Relaxed point defects in CsCB4N3 (P63/mmc)

Each is one defect in a periodic cell, named by the atoms that it adds and removes. Nearby atoms may have rearranged, and its site needn't be the most stable one. Unless it was free, the lattice is the bulk crystal's, which may come from another functional.

One N vacancy (B32C8Cs8N23, net moment 1 μB), relaxed in r2SCAN:
71
Lattice="-10.2394 0 0 5.1197 -8.8676 0 0 0 11.9985" pbc="T T T"
N -3.844 -8.389 3
N -1.276 -8.389 3
N 1.273 -8.383 3
N 3.847 -8.383 3
B -5.118 -7.657 3
B -2.56 -7.703 3
B -0.001 -7.657 3
B 2.56 -7.647 3
C -5.054 -6.18 3
C -0.066 -6.18 3
N 2.56 -6.166 3
B -6.373 -5.439 3
B -3.765 -5.432 3
B -1.355 -5.432 3
B 1.253 -5.439 3
N -6.392 -3.967 3
N -3.807 -3.964 3
N -1.313 -3.964 3
N 1.272 -3.967 3
B -7.68 -3.23 3
B -5.11 -3.223 3
B -2.56 -3.194 3
B -0.009 -3.223 3
C -7.68 -1.75 3
N -5.116 -1.739 3
C -2.56 -1.725 3
N -0.004 -1.739 3
B -8.963 -1.013 3
B -6.396 -1.013 3
B -3.844 -0.991 3
B -1.276 -0.991 3
Cs -5.003 -8.62 6.014
Cs -0.116 -8.62 6.014
Cs -7.68 -4.355 6.029
Cs -2.56 -4.097 6.03
B -3.84 -7.93 8.999
B -1.28 -7.93 8.999
B 1.278 -7.931 8.999
B 3.842 -7.931 8.999
N -5.119 -7.195 8.999
C -2.56 -7.191 8.999
N -0.001 -7.195 8.999
C 2.56 -7.191 8.999
B -5.118 -5.713 8.999
B -2.56 -5.71 8.999
B -0.002 -5.713 8.999
B 2.56 -5.713 8.999
N -6.404 -4.972 8.999
N -3.836 -4.971 8.999
N -1.284 -4.971 8.999
N 1.284 -4.972 8.999
B -6.401 -3.496 8.999
B -3.839 -3.496 8.999
B -1.281 -3.496 8.999
B 1.281 -3.496 8.999
N -7.68 -2.763 8.999
C -5.12 -2.757 8.999
N -2.56 -2.76 8.999
C 0 -2.757 8.999
B -7.68 -1.28 8.999
B -5.119 -1.277 8.999
B -2.56 -1.277 8.999
B -0.001 -1.277 8.999
N -8.963 -0.538 8.999
N -6.396 -0.538 8.999
N -3.844 -0.537 8.999
N -1.275 -0.537 8.999
Cs -5.003 -8.62 11.984
Cs -0.116 -8.62 11.984
Cs -7.68 -4.355 11.969
Cs -2.56 -4.097 11.967
